Relaxed structures: Mg2C3

In Mg2C3, one Mg atom in 16 was replaced by W or Au. All runs used one cell of 40 atoms, in which the atoms and the lattice relaxed.

Mg2C3 (C2/m), relaxed in PBEsol0 (our DFT code):
{"group": "C2/m", "cell": {"a": 4.768, "b": 4.639, "c": 4.969, "beta": 104.24}, "sites": [["C", "2a", 0, 0, 0], ["C", "4i", 0.1976, 0, 0.2372], ["Mg", "4i", 0.1907, 0.5, 0.3009]]}

W substituting for Mg in Mg2C3 (C2/m), 1 in 16, spin-polarized, relaxed in r2SCAN (our DFT code):
40
Lattice="3.5619 -4.6936 4.8247 -3.5619 -4.6936 -4.8247 5.954 0 -4.8364" pbc="T T T"
C 2.431 -4.694 -9.593
C 3.005 -4.694 -8.401
Mg 0.605 -4.694 -8.202
W 2.888 -4.694 -6.177
C 0.502 -4.694 -6.035
C 2.897 -6.995 -5.934
C 2.897 -2.392 -5.934
C 1.196 -4.694 -4.888
C 3.6 -7.03 -4.798
C 3.6 -2.357 -4.798
C 1.943 -4.694 -3.776
C 4.268 -7.071 -3.674
C 6.603 -4.694 -3.693
C 4.268 -2.317 -3.674
Mg 4.154 -4.694 -3.455
Mg 1.738 -7.053 -3.409
Mg -0.666 -4.694 -3.357
Mg 1.738 -2.334 -3.409
Mg 6.522 -7.06 -3.332
Mg 6.522 -2.327 -3.332
Mg 4.188 -7.04 -1.468
Mg 1.851 -4.694 -1.508
Mg 4.188 -2.347 -1.468
Mg -0.542 -7.036 -1.443
Mg 6.592 -4.694 -1.439
Mg -0.542 -2.351 -1.443
C 1.739 -7.028 -1.18
C -0.675 -4.694 -1.151
C 4.11 -4.694 -1.206
C 1.739 -2.359 -1.18
C 2.36 -7.044 -0.015
C 0.016 -4.694 -0.013
C 4.74 -4.694 -0.046
C 2.36 -2.343 -0.015
C 3.005 -7.055 1.144
C 5.399 -4.694 1.103
C 3.005 -2.333 1.144
Mg 2.947 -4.694 1.476
Mg 5.364 -4.694 3.321
C 2.957 -4.694 3.709

W substituting for Mg in Mg2C3 (C2/m), 1 in 16, spin-polarized, relaxed in PBEsol (our DFT code) (doubtful):
40
Lattice="3.5564 -4.6617 4.8353 -3.5564 -4.6617 -4.8353 5.9271 0 -4.834" pbc="T T T"
C 2.416 -4.662 -9.575
C 2.941 -4.662 -8.349
W 2.907 -4.662 -6.215
C 0.526 -4.662 -6.063
C 2.872 -6.911 -5.939
C 2.872 -2.413 -5.939
C 1.226 -4.662 -4.912
C 3.577 -6.966 -4.795
C 3.577 -2.357 -4.795
C 1.932 -4.662 -3.769
C 4.261 -7.021 -3.676
C 6.607 -4.662 -3.706
C 4.261 -2.303 -3.676
Mg 1.718 -6.998 -3.409
Mg -0.666 -4.662 -3.351
Mg 4.137 -4.662 -3.448
Mg 1.718 -2.325 -3.409
Mg 6.497 -7.012 -3.324
Mg 6.497 -2.311 -3.324
Mg 4.175 -6.998 -1.466
Mg 1.854 -4.662 -1.499
Mg 4.175 -2.326 -1.466
Mg -0.548 -6.994 -1.446
Mg 6.584 -4.662 -1.437
Mg -0.548 -2.329 -1.446
C 1.722 -6.975 -1.191
C 4.1 -4.662 -1.209
C 1.722 -2.348 -1.191
C -0.754 -4.662 -1.118
C 2.344 -7.01 -0.02
C 0.006 -4.662 -0.013
C 4.73 -4.662 -0.043
C 2.344 -2.313 -0.02
C 2.998 -7.026 1.141
C 5.388 -4.662 1.112
C 2.998 -2.297 1.141
Mg 7.689 -4.662 1.444
Mg 2.948 -4.662 1.493
Mg 5.349 -4.662 3.33
C 2.946 -4.662 3.734

W substituting for Mg in Mg2C3 (C2/m), 1 in 16, spin-polarized, relaxed in r2SCAN+rVV10 (our DFT code):
40
Lattice="3.5619 -4.6805 4.8181 -3.5619 -4.6805 -4.8181 5.9416 0 -4.8207" pbc="T T T"
C 2.419 -4.681 -9.571
C 2.996 -4.681 -8.38
Mg 0.596 -4.681 -8.188
W 2.881 -4.681 -6.162
C 0.494 -4.681 -6.022
C 2.886 -6.978 -5.92
C 2.886 -2.383 -5.92
C 1.189 -4.681 -4.876
C 3.591 -7.01 -4.785
C 3.591 -2.351 -4.785
C 1.938 -4.681 -3.765
C 4.262 -7.049 -3.662
C 6.594 -4.681 -3.679
C 4.262 -2.312 -3.662
Mg 1.733 -7.033 -3.402
Mg -0.666 -4.681 -3.354
Mg 4.145 -4.681 -3.443
Mg 1.733 -2.328 -3.402
Mg 6.511 -7.039 -3.322
Mg 6.511 -2.322 -3.322
Mg 4.181 -7.021 -1.458
Mg 1.845 -4.681 -1.501
Mg 4.181 -2.34 -1.458
Mg -0.544 -7.017 -1.439
Mg 6.583 -4.681 -1.427
Mg -0.544 -2.344 -1.439
C 1.732 -7.009 -1.176
C 4.1 -4.681 -1.198
C 1.732 -2.352 -1.176
C -0.68 -4.681 -1.149
C 2.357 -7.025 -0.013
C 0.015 -4.681 -0.013
C 4.735 -4.681 -0.041
C 2.357 -2.336 -0.013
C 3.006 -7.035 1.144
C 5.399 -4.681 1.106
C 3.006 -2.326 1.144
Mg 2.945 -4.681 1.472
Mg 5.36 -4.681 3.322
C 2.954 -4.681 3.703

W substituting for Mg in Mg2C3 (C2/m), 1 in 16, spin-polarized, relaxed in PBEsol0 (our DFT code):
40
Lattice="3.5564 -4.6524 4.7959 -3.5564 -4.6524 -4.7959 5.9307 0 -4.7972" pbc="T T T"
C 2.417 -4.652 -9.522
C 2.986 -4.652 -8.338
W 2.871 -4.652 -6.119
C 0.503 -4.652 -5.997
C 2.873 -6.931 -5.883
C 2.873 -2.374 -5.883
C 1.184 -4.652 -4.854
C 3.584 -6.963 -4.76
C 3.584 -2.342 -4.76
C 1.95 -4.652 -3.764
C 4.261 -7.008 -3.651
C 6.586 -4.652 -3.669
C 4.261 -2.296 -3.651
Mg 1.723 -6.991 -3.39
Mg 4.137 -4.652 -3.428
Mg 1.723 -2.314 -3.39
Mg 6.497 -6.997 -3.299
Mg -0.679 -4.652 -3.328
Mg 6.497 -2.308 -3.299
Mg 4.179 -6.98 -1.454
Mg 1.847 -4.652 -1.501
Mg 4.179 -2.325 -1.454
Mg -0.54 -6.975 -1.431
Mg 6.579 -4.652 -1.418
Mg -0.54 -2.33 -1.431
C 1.727 -6.968 -1.168
C 4.089 -4.652 -1.19
C 1.727 -2.337 -1.168
C -0.693 -4.652 -1.135
C 2.352 -6.984 -0.014
C 0.012 -4.652 -0.014
C 4.726 -4.652 -0.043
C 2.352 -2.321 -0.014
C 3.001 -6.995 1.136
C 5.393 -4.652 1.094
C 3.001 -2.31 1.136
Mg 7.703 -4.652 1.439
Mg 2.937 -4.652 1.47
Mg 5.36 -4.652 3.301
C 2.95 -4.652 3.694

W substituting for Mg in Mg2C3 (C2/m), 1 in 16, spin-polarized, relaxed in HSE06 (our DFT code):
40
Lattice="3.5725 -4.6816 4.8105 -3.5725 -4.6816 -4.8105 5.9771 0 -4.8261" pbc="T T T"
C 2.447 -4.682 -9.575
C 3.026 -4.682 -8.395
Mg 0.61 -4.682 -8.182
W 2.89 -4.682 -6.141
C 0.51 -4.682 -6.016
C 2.902 -6.986 -5.91
C 2.902 -2.377 -5.91
C 1.191 -4.682 -4.869
C 3.614 -7.015 -4.786
C 3.614 -2.349 -4.786
C 1.968 -4.682 -3.785
C 4.293 -7.054 -3.674
C 6.629 -4.682 -3.691
C 4.293 -2.309 -3.674
Mg 1.738 -7.037 -3.406
Mg 4.168 -4.682 -3.45
Mg 1.738 -2.326 -3.406
Mg 6.542 -7.041 -3.321
Mg -0.687 -4.682 -3.338
Mg 6.542 -2.322 -3.321
Mg 4.211 -7.022 -1.469
Mg 1.864 -4.682 -1.512
Mg 4.211 -2.341 -1.469
Mg -0.538 -7.019 -1.437
Mg 6.624 -4.682 -1.436
Mg -0.538 -2.344 -1.437
C 1.745 -7.012 -1.172
C 4.117 -4.682 -1.199
C 1.745 -2.351 -1.172
C -0.68 -4.682 -1.143
C 2.37 -7.026 -0.015
C 0.015 -4.682 -0.014
C 4.756 -4.682 -0.049
C 2.37 -2.338 -0.015
C 3.016 -7.035 1.138
C 5.424 -4.682 1.09
C 3.016 -2.328 1.138
Mg 2.949 -4.682 1.471
Mg 5.393 -4.682 3.306
C 2.966 -4.682 3.7

Au substituting for Mg in Mg2C3 (C2/m), 1 in 16, relaxed in r2SCAN (our DFT code):
40
Lattice="3.4351 -4.6553 4.9154 -3.4351 -4.6553 -4.9154 6.012 0 -5.1428" pbc="T T T"
Mg 0.728 -4.655 -8.44
Au 3.16 -4.655 -6.75
Mg -1.592 -4.655 -6.431
C 3.095 -6.985 -6.253
C 3.095 -2.325 -6.253
C 0.725 -4.655 -6.164
C 5.989 -4.655 -5.151
C 3.663 -6.989 -5.051
C 3.663 -2.322 -5.051
C 1.321 -4.655 -4.972
C 4.224 -7.007 -3.853
C -2.721 -4.655 -3.947
C 6.515 -4.655 -3.939
C 4.224 -2.304 -3.853
C 1.799 -4.655 -3.74
Mg 6.533 -7.018 -3.611
Mg 4.089 -4.655 -3.614
Mg 6.533 -2.292 -3.611
Mg 1.783 -6.995 -3.477
Mg 1.783 -2.316 -3.477
Mg -0.549 -4.655 -3.45
Mg 6.55 -4.655 -1.718
Mg 4.223 -6.979 -1.609
Mg 1.861 -4.655 -1.567
Mg 4.223 -2.332 -1.609
Mg -0.51 -6.993 -1.538
Mg -0.51 -2.318 -1.538
C 1.791 -6.987 -1.253
C 4.173 -4.655 -1.295
C 1.791 -2.324 -1.253
C -0.5 -4.655 -1.244
C 2.356 -6.965 -0.056
C 4.743 -4.655 -0.094
C 2.356 -2.345 -0.056
C 2.92 -6.951 1.141
C 5.298 -4.655 1.11
C 2.92 -2.36 1.141
Mg 2.869 -4.655 1.452
C 2.781 -4.655 3.638
C 3.398 -4.655 4.808

Au substituting for Mg in Mg2C3 (C2/m), 1 in 16, relaxed in PBEsol (our DFT code):
40
Lattice="3.4649 -4.6342 4.906 -3.4649 -4.6342 -4.906 5.9946 0 -5.0843" pbc="T T T"
Mg 0.686 -4.634 -8.403
Au 3.12 -4.634 -6.716
Mg -1.62 -4.634 -6.391
C 3.05 -6.929 -6.206
C 3.05 -2.339 -6.206
C 0.698 -4.634 -6.129
C 5.96 -4.634 -5.094
C 3.64 -6.948 -5.009
C 3.64 -2.321 -5.009
C 1.323 -4.634 -4.945
C -2.723 -4.634 -3.934
C 6.528 -4.634 -3.892
C 4.227 -6.972 -3.817
C 4.227 -2.296 -3.817
C 1.798 -4.634 -3.707
Mg 6.524 -6.98 -3.571
Mg 4.076 -4.634 -3.572
Mg 6.524 -2.288 -3.571
Mg 1.771 -6.961 -3.457
Mg 1.771 -2.307 -3.457
Mg -0.553 -4.634 -3.444
Mg 6.543 -4.634 -1.67
Mg 4.222 -6.948 -1.572
Mg 4.222 -2.32 -1.572
Mg -0.523 -6.958 -1.527
Mg 1.848 -4.634 -1.534
Mg -0.523 -2.31 -1.527
C 4.159 -4.634 -1.262
C 1.764 -6.954 -1.232
C -0.55 -4.634 -1.237
C 1.764 -2.315 -1.232
C 4.75 -4.634 -0.065
C 2.359 -6.934 -0.044
C 2.359 -2.335 -0.044
C 2.954 -6.92 1.144
C 5.328 -4.634 1.134
C 2.954 -2.349 1.144
Mg 2.881 -4.634 1.462
C 2.777 -4.634 3.656
C 3.427 -4.634 4.815

Au substituting for Mg in Mg2C3 (C2/m), 1 in 16, relaxed in BEEF-vdW (VASP):
40
Lattice="3.4554 -4.6823 4.9416 -3.4554 -4.6823 -4.9416 6.0803 0 -5.1932" pbc="T T T"
Mg 0.742 -4.682 -8.488
Au 3.208 -4.682 -6.824
Mg -1.593 -4.682 -6.47
C 3.13 -7.044 -6.293
C 3.13 -2.321 -6.293
C 0.708 -4.682 -6.195
C 6.071 -4.682 -5.202
C 3.711 -7.034 -5.091
C 3.711 -2.33 -5.091
C 1.329 -4.682 -5.009
C -2.715 -4.682 -3.991
C 6.577 -4.682 -3.973
C 4.281 -7.051 -3.888
C 4.281 -2.314 -3.888
C 1.837 -4.682 -3.782
Mg 6.598 -7.062 -3.647
Mg 4.14 -4.682 -3.64
Mg 6.598 -2.302 -3.647
Mg 1.804 -7.038 -3.503
Mg -0.546 -4.682 -3.475
Mg 1.804 -2.327 -3.503
Mg 6.613 -4.682 -1.746
Mg -0.508 -7.031 -1.555
Mg 4.272 -7.023 -1.63
Mg 1.898 -4.682 -1.592
Mg -0.508 -2.333 -1.555
Mg 4.272 -2.342 -1.63
C 1.809 -7.025 -1.268
C -0.463 -4.682 -1.26
C 4.208 -4.682 -1.308
C 1.809 -2.34 -1.268
C 2.375 -6.999 -0.065
C 4.785 -4.682 -0.102
C 2.375 -2.366 -0.065
C 2.945 -6.985 1.14
C 5.347 -4.682 1.107
C 2.945 -2.38 1.14
Mg 2.882 -4.682 1.456
C 2.791 -4.682 3.655
C 3.417 -4.682 4.827

Au substituting for Mg in Mg2C3 (C2/m), 1 in 16, relaxed in r2SCAN+rVV10 (our DFT code):
40
Lattice="3.4416 -4.6448 4.9048 -3.4416 -4.6448 -4.9048 5.9945 0 -5.1116" pbc="T T T"
Mg 0.713 -4.645 -8.411
Au 3.142 -4.645 -6.718
Mg -1.604 -4.645 -6.405
C 3.071 -6.966 -6.224
C 3.071 -2.324 -6.224
C 0.706 -4.645 -6.138
C 5.971 -4.645 -5.12
C 3.648 -6.971 -5.026
C 1.314 -4.645 -4.951
C 3.648 -2.318 -5.026
C -2.721 -4.645 -3.939
C 6.508 -4.645 -3.911
C 4.218 -6.991 -3.833
C 4.218 -2.299 -3.833
C 1.797 -4.645 -3.721
Mg 6.52 -7.001 -3.591
Mg 4.078 -4.645 -3.596
Mg 6.52 -2.289 -3.591
Mg 1.776 -6.978 -3.467
Mg 1.776 -2.312 -3.467
Mg -0.553 -4.645 -3.443
Mg 6.534 -4.645 -1.694
Mg 4.213 -6.963 -1.589
Mg 1.852 -4.645 -1.551
Mg 4.213 -2.327 -1.589
Mg -0.515 -6.976 -1.529
Mg -0.515 -2.313 -1.529
C 4.16 -4.645 -1.279
C 1.779 -6.969 -1.245
C -0.511 -4.645 -1.241
C 1.779 -2.32 -1.245
C 2.353 -6.949 -0.052
C 4.738 -4.645 -0.082
C 2.353 -2.34 -0.052
C 2.927 -6.937 1.141
C 5.301 -4.645 1.119
C 2.927 -2.353 1.141
Mg 2.871 -4.645 1.449
C 2.777 -4.645 3.635
C 3.402 -4.645 4.801
